Relaxed structures from a DFT study of W on Co's site at the prismatic ⟨a⟩ edge dislocation in Co (P63/mmc)

They can include metastable forms and reference structures, such as a clean host or a free molecule. Learned potentials proposed many of the starting structures, and made any amorphous part.

The defect in the dipole's cell (Co647W, net moment 1067.6 μB), relaxed in RPBE with the first 414 atoms held:
648
Lattice="34.2018 0 0 1.196 26.1624 0 0 0 8.156" pbc="T T T"
Co 28.325 1.156 0.001
Co 30.947 1.248 0.001
Co 17.907 1.325 0.001
Co 15.282 1.448 0.001
Co 33.582 1.363 0.001
Co 2.027 1.491 0.001
Co 4.681 1.609 0.001
Co 12.645 1.569 0.001
Co 7.336 1.68 0.001
Co 10.004 1.654 0.001
Co 21.863 3.33 0.001
Co 24.433 3.286 0.001
Co 27.003 3.29 0.001
Co 29.584 3.343 0.001
Co 19.279 3.416 0.001
Co 32.184 3.433 0.001
Co 0.604 3.548 0.001
Co 16.681 3.523 0.001
Co 14.055 3.643 0.001
Co 3.256 3.677 0.001
Co 5.948 3.788 0.001
Co 8.689 3.794 0.001
Co 11.393 3.764 0.001
Co 20.625 5.539 0.001
Co 23.17 5.476 0.001
Co 25.712 5.454 0
Co 28.258 5.478 0
Co 30.814 5.542 0
Co 18.069 5.632 0.001
Co 33.387 5.639 0
Co 15.489 5.74 0.001
Co 1.791 5.756 0
Co 4.462 5.893 0
Co 12.86 5.859 0.001
Co 7.307 5.96 0.001
Co 10.089 5.976 0.001
Co 24.451 7.643 0
Co 26.961 7.641 0
Co 21.945 7.691 0.001
Co 29.471 7.686 0
Co 19.448 7.778 0.001
Co 31.973 7.774 0
Co 16.964 7.889 0.001
Co 34.456 7.896 0.001
Co 14.511 8.026 0.001
Co 2.693 8.055 0.001
Co 12.108 8.194 0.001
Co 5.075 8.252 0.001
Co 7.418 8.374 0.002
Co 9.756 8.363 0.001
Co 33.101 10.05 0.001
Co 1.332 10.203 0.001
Co 15.864 10.191 0.001
Co 13.442 10.341 0.001
Co 3.75 10.373 0.001
Co 6.172 10.517 0.001
Co 11.025 10.488 0.001
Co 8.597 10.565 0.001
Co 34.24 12.359 0.001
Co 2.466 12.515 0.001
Co 14.72 12.501 0.001
Co 4.905 12.645 0.001
Co 12.286 12.629 0.001
Co 7.365 12.718 0.001
Co 9.833 12.71 0.001
Co 1.202 14.665 0.001
Co 3.648 14.791 0.001
Co 13.531 14.785 0.001
Co 6.114 14.875 0.001
Co 8.594 14.902 0.001
Co 11.071 14.87 0.001
Co 2.369 16.935 0.001
Co 4.845 17.024 0.001
Co 12.322 17.026 0.001
Co 7.337 17.072 0.001
Co 9.833 17.072 0.001
Co 1.031 19.062 0.001
Co 3.535 19.158 0.001
Co 6.054 19.223 0.001
Co 8.577 19.248 0.001
Co 11.097 19.229 0.001
Co 13.61 19.169 0.001
Co 2.163 21.256 0.001
Co 4.732 21.344 0.001
Co 14.95 21.284 0.001
Co 7.291 21.399 0.001
Co 9.845 21.406 0.001
Co 12.396 21.365 0.001
Co 34.966 23.315 0.001
Co 3.377 23.429 0.001
Co 5.975 23.517 0.001
Co 11.141 23.542 0.001
Co 13.726 23.47 0.001
Co 8.561 23.56 0.001
Co 17.711 25.425 0.001
Co 33.546 25.354 0.001
Co 1.986 25.481 0.001
Co 15.089 25.548 0.001
Co 4.62 25.599 0.001
Co 12.473 25.646 0.001
Co 7.243 25.683 0.001
Co 9.857 25.705 0.001
Co 29.657 0.562 2.04
Co 16.566 0.744 2.04
Co 32.291 0.679 2.04
Co 0.731 0.806 2.04
Co 3.376 0.924 2.04
Co 13.939 0.867 2.04
Co 6.025 1.021 2.04
Co 8.662 1.047 2.04
Co 11.309 0.97 2.04
Co 23.138 2.623 2.04
Co 25.718 2.604 2.04
Co 28.304 2.644 2.04
Co 20.552 2.698 2.04
Co 30.901 2.732 2.04
Co 17.96 2.802 2.04
Co 33.513 2.845 2.04
Co 15.352 2.922 2.04
Co 1.942 2.969 2.04
Co 12.724 3.042 2.04
Co 4.597 3.087 2.04
Co 10.064 3.137 2.04
Co 7.308 3.195 2.04
Co 21.884 4.802 2.04
Co 24.435 4.759 2.039
Co 26.988 4.764 2.04
Co 29.547 4.817 2.04
Co 19.329 4.884 2.04
Co 32.116 4.905 2.04
Co 0.498 5.011 2.04
Co 16.766 4.986 2.04
Co 3.113 5.12 2.04
Co 14.178 5.092 2.04
Co 5.794 5.2 2.04
Co 8.76 5.176 2.04
Co 11.54 5.184 2.04
Co 23.183 6.936 2.039
Co 25.704 6.915 2.039
Co 28.227 6.94 2.039
Co 20.671 6.998 2.04
Co 30.746 7.003 2.039
Co 18.172 7.089 2.04
Co 33.251 7.098 2.04
Co 1.523 7.213 2.04
Co 15.695 7.195 2.04
Co 3.937 7.349 2.04
Co 13.263 7.314 2.04
Co 10.896 7.438 2.04
Co 6.281 7.463 2.041
Co 8.582 7.479 2.041
Co 31.914 9.225 2.04
Co 17.037 9.339 2.04
Co 34.367 9.346 2.04
Co 2.593 9.495 2.04
Co 14.605 9.47 2.04
Co 12.192 9.616 2.04
Co 5.001 9.655 2.04
Co 9.791 9.741 2.04
Co 7.399 9.761 2.041
Co 33.081 11.494 2.04
Co 1.31 11.644 2.04
Co 15.879 11.634 2.04
Co 3.734 11.798 2.04
Co 13.454 11.774 2.04
Co 6.161 11.919 2.04
Co 11.028 11.897 2.04
Co 8.596 11.958 2.04
Co 34.246 13.8 2.04
Co 14.705 13.942 2.04
Co 2.472 13.952 2.04
Co 4.911 14.076 2.04
Co 7.362 14.142 2.04
Co 9.819 14.136 2.04
Co 12.267 14.062 2.04
Co 1.183 16.109 2.04
Co 3.635 16.233 2.04
Co 13.528 16.227 2.04
Co 6.105 16.314 2.04
Co 8.584 16.34 2.04
Co 11.061 16.309 2.04
Co 2.308 18.386 2.04
Co 4.811 18.475 2.04
Co 7.321 18.523 2.04
Co 9.83 18.522 2.04
Co 12.336 18.475 2.04
Co 35.093 20.521 2.04
Co 3.465 20.619 2.04
Co 13.654 20.628 2.04
Co 6.022 20.685 2.04
Co 8.568 20.71 2.04
Co 11.11 20.689 2.04
Co 33.674 22.612 2.04
Co 2.094 22.727 2.04
Co 4.695 22.818 2.04
Co 12.416 22.836 2.04
Co 14.999 22.752 2.04
Co 7.276 22.873 2.04
Co 9.846 22.879 2.04
Co 32.25 24.669 2.04
Co 16.37 24.843 2.04
Co 34.897 24.797 2.04
Co 3.33 24.912 2.04
Co 5.953 25.005 2.04
Co 8.555 25.049 2.04
Co 11.148 25.03 2.04
Co 13.756 24.95 2.04
Co 28.325 1.156 4.079
Co 30.947 1.248 4.079
Co 17.907 1.325 4.079
Co 15.282 1.448 4.079
Co 33.582 1.363 4.079
Co 2.027 1.491 4.079
Co 4.681 1.609 4.079
Co 12.645 1.569 4.079
Co 7.336 1.68 4.079
Co 10.004 1.654 4.079
Co 21.863 3.33 4.079
Co 24.433 3.286 4.079
Co 27.003 3.29 4.079
Co 29.584 3.343 4.079
Co 19.279 3.416 4.079
Co 32.184 3.433 4.079
Co 0.604 3.548 4.078
Co 16.681 3.523 4.079
Co 14.055 3.643 4.079
Co 3.256 3.677 4.079
Co 5.948 3.788 4.079
Co 8.689 3.794 4.079
Co 11.393 3.764 4.079
Co 20.625 5.539 4.079
Co 23.17 5.476 4.079
Co 25.712 5.454 4.078
Co 28.258 5.478 4.078
Co 30.814 5.542 4.078
Co 18.069 5.632 4.079
Co 33.387 5.639 4.078
Co 15.489 5.74 4.079
Co 1.791 5.756 4.078
Co 4.462 5.893 4.078
Co 12.86 5.859 4.079
Co 7.307 5.96 4.079
Co 10.089 5.976 4.079
Co 24.451 7.643 4.078
Co 26.961 7.641 4.078
Co 21.945 7.691 4.079
Co 29.471 7.686 4.078
Co 19.448 7.778 4.079
Co 31.973 7.774 4.078
Co 16.964 7.889 4.079
Co 34.456 7.897 4.079
Co 14.511 8.026 4.079
Co 2.693 8.055 4.079
Co 12.108 8.194 4.079
Co 5.075 8.252 4.079
Co 7.418 8.374 4.08
Co 9.756 8.363 4.079
Co 33.101 10.05 4.079
Co 1.332 10.203 4.079
Co 15.864 10.191 4.079
Co 13.442 10.341 4.079
Co 3.75 10.373 4.079
Co 6.172 10.517 4.079
Co 11.025 10.488 4.079
Co 8.597 10.565 4.079
Co 34.24 12.359 4.079
Co 2.466 12.515 4.079
Co 14.72 12.501 4.079
Co 4.905 12.645 4.079
Co 12.286 12.629 4.079
Co 7.365 12.718 4.079
Co 9.833 12.71 4.079
Co 1.202 14.665 4.079
Co 3.648 14.791 4.079
Co 13.531 14.785 4.079
Co 6.114 14.875 4.079
Co 8.594 14.902 4.079
Co 11.071 14.87 4.079
Co 2.369 16.935 4.079
Co 4.845 17.024 4.079
Co 12.322 17.026 4.079
Co 7.337 17.072 4.079
Co 9.833 17.072 4.079
Co 1.031 19.062 4.079
Co 3.535 19.158 4.079
Co 6.054 19.223 4.079
Co 8.577 19.248 4.079
Co 11.097 19.229 4.079
Co 13.61 19.169 4.079
Co 2.163 21.256 4.079
Co 4.732 21.344 4.079
Co 14.95 21.284 4.079
Co 7.291 21.399 4.079
Co 9.845 21.406 4.079
Co 12.396 21.365 4.079
Co 34.966 23.315 4.079
Co 3.377 23.429 4.079
Co 5.975 23.517 4.079
Co 11.141 23.542 4.079
Co 13.726 23.47 4.079
Co 8.561 23.56 4.079
Co 17.711 25.425 4.079
Co 33.546 25.354 4.079
Co 1.986 25.481 4.079
Co 15.089 25.548 4.079
Co 4.62 25.599 4.079
Co 12.473 25.646 4.079
Co 7.243 25.683 4.079
Co 9.857 25.705 4.079
Co 29.657 0.562 6.118
Co 16.566 0.744 6.118
Co 32.291 0.679 6.118
Co 0.731 0.806 6.118
Co 3.376 0.924 6.118
Co 13.939 0.867 6.118
Co 6.025 1.021 6.118
Co 8.662 1.047 6.118
Co 11.309 0.97 6.118
Co 23.138 2.623 6.118
Co 25.718 2.604 6.118
Co 28.304 2.644 6.118
Co 20.552 2.698 6.118
Co 30.901 2.732 6.118
Co 17.96 2.802 6.118
Co 33.513 2.845 6.118
Co 15.352 2.922 6.118
Co 1.942 2.969 6.118
Co 12.724 3.042 6.118
Co 4.597 3.087 6.118
Co 10.064 3.137 6.118
Co 7.308 3.195 6.118
Co 21.884 4.802 6.118
Co 24.435 4.759 6.117
Co 26.988 4.764 6.118
Co 29.547 4.817 6.118
Co 19.329 4.884 6.118
Co 32.116 4.905 6.118
Co 0.498 5.011 6.118
Co 16.766 4.986 6.118
Co 3.113 5.12 6.118
Co 14.178 5.092 6.118
Co 5.794 5.2 6.118
Co 8.76 5.176 6.118
Co 11.54 5.184 6.118
Co 23.183 6.936 6.117
Co 25.704 6.915 6.117
Co 28.227 6.94 6.117
Co 20.671 6.998 6.118
Co 30.746 7.003 6.117
Co 18.172 7.089 6.118
Co 33.251 7.098 6.118
Co 1.523 7.213 6.118
Co 15.695 7.195 6.118
Co 3.937 7.349 6.118
Co 13.263 7.314 6.118
Co 10.896 7.438 6.118
Co 6.281 7.463 6.119
Co 8.582 7.479 6.119
Co 31.914 9.225 6.118
Co 17.037 9.339 6.118
Co 34.367 9.346 6.118
Co 2.593 9.495 6.118
Co 14.605 9.47 6.118
Co 12.192 9.616 6.118
Co 5.001 9.655 6.118
Co 9.791 9.741 6.118
Co 7.399 9.761 6.119
Co 33.081 11.494 6.118
Co 1.31 11.644 6.118
Co 15.879 11.634 6.118
Co 3.734 11.798 6.118
Co 13.454 11.774 6.118
Co 6.161 11.919 6.118
Co 11.028 11.897 6.118
Co 8.596 11.958 6.118
Co 34.246 13.8 6.118
Co 14.705 13.942 6.118
Co 2.472 13.952 6.118
Co 4.911 14.076 6.118
Co 7.362 14.142 6.118
Co 9.819 14.136 6.118
Co 12.267 14.062 6.118
Co 1.183 16.109 6.118
Co 3.635 16.233 6.118
Co 13.528 16.227 6.118
Co 6.105 16.314 6.118
Co 8.584 16.34 6.118
Co 11.061 16.309 6.118
Co 2.308 18.386 6.118
Co 4.811 18.475 6.118
Co 7.321 18.523 6.118
Co 9.83 18.522 6.118
Co 12.336 18.475 6.118
Co 35.093 20.521 6.118
Co 3.465 20.619 6.118
Co 13.654 20.628 6.118
Co 6.022 20.685 6.118
Co 8.568 20.71 6.118
Co 11.11 20.689 6.118
Co 33.674 22.612 6.118
Co 2.094 22.727 6.118
Co 4.695 22.818 6.118
Co 12.416 22.836 6.118
Co 14.999 22.752 6.118
Co 7.276 22.873 6.118
Co 9.846 22.879 6.118
Co 32.25 24.669 6.118
Co 16.37 24.843 6.118
Co 34.897 24.797 6.118
Co 3.33 24.912 6.118
Co 5.953 25.005 6.118
Co 8.555 25.049 6.118
Co 11.148 25.03 6.118
Co 13.756 24.95 6.118
Co 23.128 1.137 0.001
Co 25.723 1.114 0.001
Co 20.519 1.22 0.001
Co 25.698 9.822 0
Co 28.177 9.844 0
Co 20.754 9.941 0
Co 23.221 9.856 0
Co 30.647 9.925 0
Co 18.301 10.058 0.001
Co 24.463 12.025 0
Co 26.921 12.013 0.001
Co 22.014 12.104 0.001
Co 29.372 12.08 0
Co 19.579 12.231 0.001
Co 31.811 12.202 0
Co 17.148 12.364 0.001
Co 25.691 14.197 -0.001
Co 28.122 14.237 0
Co 23.255 14.265 0.003
Co 20.834 14.403 0
Co 30.551 14.354 0
Co 18.406 14.537 0.001
Co 32.974 14.512 0.001
Co 15.974 14.668 0.001
Co 26.885 16.402 0.011
Co 22.108 16.57 0.009
Co 19.684 16.703 0.001
Co 31.695 16.659 0.002
Co 17.249 16.829 0.002
Co 34.12 16.812 0.001
Co 14.795 16.94 0.001
Co 28.042 18.697 0.015
Co 21.018 18.861 0.006
Co 32.773 18.948 -0.001
Co 18.582 18.975 -0.001
Co 16.107 19.079 0
Co 22.709 21 0
Co 25.48 20.99 0.011
Co 28.46 20.97 0.004
Co 31.159 21.041 0.003
Co 20.085 21.081 -0.001
Co 17.506 21.184 0.001
Co 33.78 21.151 0.001
Co 24.194 23.038 0.002
Co 26.948 22.968 0
Co 29.671 23.071 0.003
Co 32.332 23.191 0.001
Co 18.915 23.251 0.001
Co 16.314 23.369 0.001
Co 25.61 25.12 0.002
Co 28.248 25.139 0
Co 22.959 25.203 0.002
Co 30.898 25.235 0.002
Co 20.329 25.309 0
Co 21.801 0.528 2.04
Co 24.42 0.464 2.04
Co 27.035 0.478 2.04
Co 19.183 0.628 2.04
Co 21.959 9.141 2.04
Co 24.447 9.091 2.039
Co 26.944 9.089 2.039
Co 29.437 9.135 2.039
Co 19.488 9.228 2.04
Co 23.211 11.295 2.04
Co 25.687 11.259 2.039
Co 28.171 11.28 2.039
Co 20.75 11.382 2.04
Co 30.636 11.364 2.04
Co 18.31 11.503 2.04
Co 26.922 13.433 2.039
Co 21.997 13.538 2.04
Co 24.451 13.453 2.039
Co 29.384 13.505 2.04
Co 31.823 13.636 2.04
Co 19.565 13.671 2.04
Co 17.136 13.806 2.04
Co 25.715 15.578 2.039
Co 28.135 15.627 2.039
Co 23.254 15.675 2.039
Co 20.843 15.838 2.04
Co 30.553 15.768 2.04
Co 18.419 15.978 2.04
Co 32.962 15.95 2.04
Co 15.981 16.112 2.04
Co 26.965 17.789 2.039
W 24.585 17.858 2.04
Co 29.289 17.881 2.04
Co 22.147 17.997 2.04
Co 31.626 18.099 2.04
Co 19.751 18.15 2.04
Co 17.31 18.279 2.04
Co 34.043 18.261 2.04
Co 14.83 18.389 2.04
Co 26.878 20.196 2.041
Co 21.384 20.33 2.041
Co 24.078 20.296 2.04
Co 29.783 20.256 2.041
Co 18.774 20.432 2.04
Co 32.484 20.406 2.04
Co 16.204 20.536 2.04
Co 25.567 22.391 2.041
Co 28.305 22.367 2.04
Co 20.202 22.536 2.04
Co 22.834 22.453 2.04
Co 31.011 22.479 2.04
Co 17.59 22.647 2.04
Co 24.263 24.528 2.04
Co 26.937 24.487 2.04
Co 29.592 24.549 2.04
Co 21.613 24.62 2.04
Co 18.988 24.727 2.04
Co 23.128 1.137 4.079
Co 25.723 1.114 4.079
Co 20.519 1.22 4.08
Co 25.698 9.822 4.078
Co 28.177 9.844 4.079
Co 20.754 9.941 4.079
Co 23.22 9.856 4.078
Co 30.647 9.925 4.079
Co 18.301 10.058 4.079
Co 24.463 12.025 4.079
Co 26.921 12.013 4.078
Co 22.014 12.104 4.078
Co 29.372 12.08 4.079
Co 19.579 12.231 4.079
Co 31.811 12.202 4.079
Co 17.148 12.364 4.079
Co 25.691 14.197 4.08
Co 28.122 14.237 4.079
Co 23.255 14.265 4.076
Co 20.834 14.403 4.08
Co 30.551 14.354 4.079
Co 18.406 14.537 4.079
Co 32.974 14.512 4.079
Co 15.974 14.668 4.079
Co 24.498 16.397 4.103
Co 26.885 16.402 4.068
Co 29.288 16.495 4.082
Co 22.108 16.57 4.072
Co 19.684 16.704 4.08
Co 31.695 16.659 4.078
Co 17.249 16.829 4.079
Co 34.12 16.812 4.079
Co 14.795 16.94 4.079
Co 28.042 18.697 4.064
Co 23.395 18.756 4.104
Co 30.374 18.808 4.087
Co 21.018 18.861 4.074
Co 32.773 18.948 4.081
Co 18.582 18.975 4.081
Co 16.107 19.079 4.08
Co 22.709 21 4.081
Co 25.478 20.99 4.071
Co 28.46 20.97 4.077
Co 31.159 21.041 4.077
Co 20.084 21.081 4.082
Co 17.506 21.184 4.08
Co 33.78 21.151 4.079
Co 24.194 23.039 4.079
Co 26.948 22.967 4.08
Co 21.532 23.14 4.083
Co 29.671 23.071 4.077
Co 32.332 23.191 4.079
Co 18.915 23.251 4.08
Co 16.314 23.369 4.08
Co 25.61 25.12 4.079
Co 28.248 25.139 4.08
Co 22.959 25.203 4.079
Co 30.898 25.235 4.079
Co 20.329 25.309 4.081
Co 25.746 18.7 4.187
Co 21.803 0.522 6.118
Co 24.419 0.461 6.118
Co 27.033 0.478 6.118
Co 19.187 0.624 6.118
Co 21.959 9.14 6.118
Co 24.447 9.092 6.117
Co 26.943 9.09 6.117
Co 29.437 9.135 6.117
Co 19.488 9.228 6.118
Co 23.211 11.296 6.117
Co 25.687 11.26 6.117
Co 28.169 11.283 6.117
Co 20.751 11.382 6.118
Co 30.635 11.366 6.118
Co 18.311 11.503 6.118
Co 26.92 13.437 6.117
Co 21.997 13.537 6.118
Co 24.45 13.456 6.117
Co 29.38 13.509 6.118
Co 31.82 13.64 6.118
Co 19.565 13.671 6.118
Co 17.137 13.807 6.118
Co 25.703 15.596 6.118
Co 28.121 15.633 6.117
Co 23.249 15.674 6.118
Co 20.843 15.835 6.118
Co 30.542 15.778 6.118
Co 18.421 15.98 6.118
Co 32.956 15.952 6.118
Co 15.982 16.112 6.118
Co 24.527 17.787 6.117
Co 26.908 17.771 6.117
Co 29.235 17.9 6.118
Co 22.171 17.981 6.118
Co 19.77 18.148 6.118
Co 31.61 18.096 6.118
Co 17.316 18.279 6.118
Co 34.036 18.261 6.118
Co 14.832 18.389 6.118
Co 24.19 20.184 6.119
Co 26.967 20.21 6.119
Co 21.407 20.31 6.118
Co 29.8 20.268 6.119
Co 18.782 20.429 6.118
Co 32.482 20.405 6.118
Co 16.206 20.535 6.118
Co 22.871 22.407 6.118
Co 25.575 22.37 6.119
Co 28.317 22.378 6.118
Co 20.213 22.527 6.118
Co 31.016 22.483 6.118
Co 17.592 22.646 6.118
Co 24.267 24.515 6.118
Co 26.934 24.484 6.118
Co 21.625 24.605 6.118
Co 29.595 24.552 6.118
Co 18.991 24.722 6.118
Co 25.745 18.7 8.047
Co 24.498 16.397 8.131
Co 23.394 18.755 8.131
Co 30.374 18.808 8.149
Co 29.288 16.495 8.153
Co 21.532 23.14 8.154
